Relaxed structures: P63/mmc Mg(0001) on P-3m1 Sc2C(0001)

13 cells of Mg(0001) on 12 of Sc2C(0001), with [7-5-20] along [1-100]; the film is strained by +1.6% and +1.6% in the plane and −0.7% along its normal. The learned potential PET-MAD placed the film on the substrate, for up to three pairs of terminations. DFT then relaxed up to 6 Å on each side of the interface, with the rest of the substrate held and the rest of the film rigid, and the same atoms of each slab alone.

The interface (C36Mg65Sc72), relaxed in r2SCAN+rVV10:
173
Lattice="0 11.5085 0 -9.9667 -5.7543 0 0 0 40.32" pbc="T T F"
Sc -9.952 -1.926 6.872
Sc -6.63 -1.926 6.872
Sc -8.291 0.951 6.872
Sc -4.968 0.951 6.872
Sc -1.646 0.951 6.872
Sc -9.952 3.828 6.872
Sc -6.63 3.828 6.872
Sc -3.307 3.828 6.872
Sc -8.291 6.706 6.872
Sc -4.968 6.706 6.872
Sc -1.646 6.706 6.872
Sc -3.307 9.583 6.872
C -8.292 -2.884 8.036
C -9.953 -0.007 8.036
C -6.631 -0.007 8.036
C -3.309 -0.007 8.036
C -8.292 2.87 8.036
C -4.97 2.87 8.036
C -1.648 2.87 8.036
C -9.953 5.747 8.036
C -6.631 5.747 8.036
C -3.309 5.747 8.036
C -4.97 8.624 8.036
C -1.648 8.624 8.036
Sc -9.951 -3.843 9.305
Sc -8.29 -0.966 9.305
Sc -4.968 -0.966 9.305
Sc -9.951 1.912 9.305
Sc -6.629 1.912 9.305
Sc -3.306 1.912 9.305
Sc -8.29 4.789 9.305
Sc -4.968 4.789 9.305
Sc -1.645 4.789 9.305
Sc -6.629 7.666 9.305
Sc -3.306 7.666 9.305
Sc -1.645 10.543 9.305
Sc -8.306 -4.795 12.327
Sc -6.645 -1.918 12.327
Sc -3.322 -1.918 12.327
Sc -8.306 0.959 12.327
Sc -4.983 0.959 12.327
Sc -1.661 0.959 12.327
Sc -6.645 3.836 12.327
Sc -3.322 3.836 12.327
Sc 0 3.836 12.327
Sc -4.983 6.713 12.327
Sc -1.661 6.713 12.327
Sc 0 9.59 12.327
C -8.306 -2.877 13.562
C -4.983 -2.877 13.562
C -6.645 0 13.562
C -3.322 0 13.562
C 0 0 13.562
C -8.306 2.877 13.562
C -4.983 2.877 13.562
C -1.661 2.877 13.562
C -6.645 5.754 13.562
C -3.322 5.754 13.562
C 0 5.754 13.562
C -1.661 8.631 13.562
Sc -6.645 -3.836 14.796
Sc -8.306 -0.959 14.796
Sc -4.983 -0.959 14.796
Sc -1.661 -0.959 14.796
Sc -6.645 1.918 14.796
Sc -3.322 1.918 14.796
Sc 0 1.918 14.796
Sc -8.306 4.795 14.796
Sc -4.983 4.795 14.796
Sc -1.661 4.795 14.796
Sc -3.322 7.672 14.796
Sc 0 7.672 14.796
Sc -8.306 -4.779 17.944
Sc -6.667 -1.912 17.939
Sc -3.34 -1.917 17.929
Sc -8.342 0.97 17.949
Sc -5.019 0.955 17.944
Sc -1.676 0.961 17.935
Sc -3.339 3.816 17.947
Sc -0.019 3.837 17.942
Sc -4.987 6.706 17.943
Sc -1.677 6.709 17.939
Sc -0.011 9.61 17.941
Sc -6.661 3.841 17.958
C -8.313 -2.871 19.186
C -4.988 -2.879 19.181
C -6.682 0.002 19.194
C -3.355 -0.01 19.178
C -0.011 0.018 19.185
C -8.336 2.904 19.207
C -5.017 2.859 19.208
C -1.689 2.863 19.182
C -3.334 5.742 19.191
C -6.639 5.76 19.205
C -0.03 5.767 19.189
C -1.682 8.647 19.177
Sc -6.627 -3.816 20.385
Sc -8.354 -0.962 20.388
Sc -5.019 -0.98 20.379
Sc -1.688 -0.933 20.376
Sc -6.714 1.902 20.379
Sc -3.348 1.87 20.385
Sc -0.015 1.94 20.386
Sc -4.958 4.767 20.379
Sc -1.665 4.772 20.387
Sc -8.319 4.858 20.381
Sc -3.31 7.672 20.377
Sc -0.052 7.707 20.386
Mg -0.027 3.783 23.134
Mg -7.885 -4.232 23.212
Mg -6.819 -1.07 23.183
Mg -3.732 -0.144 23.167
Mg -0.824 0.599 23.164
Mg -9.113 0.981 23.218
Mg -3.02 3.087 23.222
Mg -2.406 6.089 23.18
Mg -4.723 8.283 23.178
Mg -1.578 9 23.16
Mg -5.931 2.066 23.327
Mg -8.511 3.996 23.307
Mg -5.578 5.244 23.331
Mg -8.198 -2.372 25.748
Mg -1.253 2.436 25.748
Mg -0.572 5.523 25.748
Mg -5.107 -1.472 25.766
Mg -2.032 -0.678 25.759
Mg -7.398 0.699 25.785
Mg -4.276 1.586 25.804
Mg -9.769 2.813 25.795
Mg -6.669 3.775 25.832
Mg -3.632 4.695 25.783
Mg -8.964 5.952 25.778
Mg -5.948 6.952 25.803
Mg -2.878 7.77 25.764
Mg -7.677 -4.182 28.33
Mg -6.91 -1.084 28.33
Mg -3.844 -0.199 28.33
Mg -0.777 0.687 28.33
Mg -9.21 1.129 28.33
Mg -6.144 2.015 28.33
Mg -3.077 2.9 28.33
Mg -0.01 3.785 28.33
Mg -8.444 4.228 28.33
Mg -5.377 5.113 28.33
Mg -2.31 5.998 28.33
Mg -4.61 8.212 28.33
Mg -1.544 9.097 28.33
Mg -8.189 -2.414 30.908
Mg -5.122 -1.528 30.908
Mg -2.055 -0.643 30.908
Mg -7.422 0.685 30.908
Mg -4.355 1.57 30.908
Mg -1.288 2.455 30.908
Mg -9.722 2.898 30.908
Mg -6.655 3.783 30.908
Mg -3.589 4.669 30.908
Mg -0.522 5.554 30.908
Mg -8.955 5.997 30.908
Mg -5.889 6.882 30.908
Mg -2.822 7.767 30.908
Mg -7.678 -4.184 33.504
Mg -6.911 -1.085 33.504
Mg -3.845 -0.2 33.504
Mg -0.778 0.685 33.504
Mg -9.211 1.128 33.504
Mg -6.145 2.013 33.504
Mg -3.078 2.898 33.504
Mg -0.011 3.784 33.504
Mg -8.445 4.226 33.504
Mg -5.378 5.112 33.504
Mg -2.311 5.997 33.504
Mg -4.611 8.21 33.504
Mg -1.545 9.095 33.504

The strained slab of P63/mmc Mg(0001) alone (Mg65), relaxed in r2SCAN+rVV10:
65
Lattice="0 11.5085 0 -9.9667 -5.7543 0 0 0 24" pbc="T T F"
Mg -7.694 -4.189 6.83
Mg -6.927 -1.09 6.83
Mg -3.861 -0.205 6.828
Mg -0.795 0.681 6.827
Mg -9.228 1.12 6.833
Mg -6.162 2.008 6.829
Mg -3.096 2.892 6.828
Mg -0.028 3.776 6.828
Mg -8.462 4.22 6.83
Mg -5.395 5.106 6.829
Mg -2.328 5.99 6.829
Mg -4.627 8.205 6.828
Mg -1.562 9.089 6.83
Mg -8.202 -2.416 9.426
Mg -5.133 -1.534 9.425
Mg -2.069 -0.645 9.424
Mg -7.429 0.682 9.426
Mg -4.373 1.568 9.425
Mg -1.304 2.453 9.424
Mg -9.736 2.896 9.427
Mg -6.669 3.782 9.425
Mg -3.602 4.665 9.425
Mg -0.532 5.551 9.424
Mg -8.97 5.995 9.425
Mg -5.902 6.878 9.425
Mg -2.836 7.764 9.425
Mg -7.692 -4.187 11.999
Mg -6.925 -1.089 11.999
Mg -3.858 -0.204 11.999
Mg -0.792 0.682 11.999
Mg -9.225 1.124 11.999
Mg -6.159 2.01 11.999
Mg -3.092 2.895 11.999
Mg -0.025 3.78 11.999
Mg -8.459 4.223 11.999
Mg -5.392 5.108 11.999
Mg -2.325 5.993 11.999
Mg -4.625 8.207 11.999
Mg -1.559 9.092 11.999
Mg -8.204 -2.419 14.577
Mg -5.137 -1.533 14.577
Mg -2.07 -0.648 14.577
Mg -7.437 0.68 14.577
Mg -4.37 1.565 14.577
Mg -1.303 2.45 14.577
Mg -9.737 2.893 14.577
Mg -6.67 3.778 14.577
Mg -3.604 4.664 14.577
Mg -0.537 5.549 14.577
Mg -8.97 5.992 14.577
Mg -5.904 6.877 14.577
Mg -2.837 7.762 14.577
Mg -7.693 -4.189 17.173
Mg -6.926 -1.09 17.173
Mg -3.86 -0.205 17.173
Mg -0.793 0.68 17.173
Mg -9.226 1.123 17.173
Mg -6.16 2.008 17.173
Mg -3.093 2.893 17.173
Mg -0.026 3.779 17.173
Mg -8.46 4.221 17.173
Mg -5.393 5.106 17.173
Mg -2.326 5.992 17.173
Mg -4.626 8.205 17.173
Mg -1.56 9.09 17.173
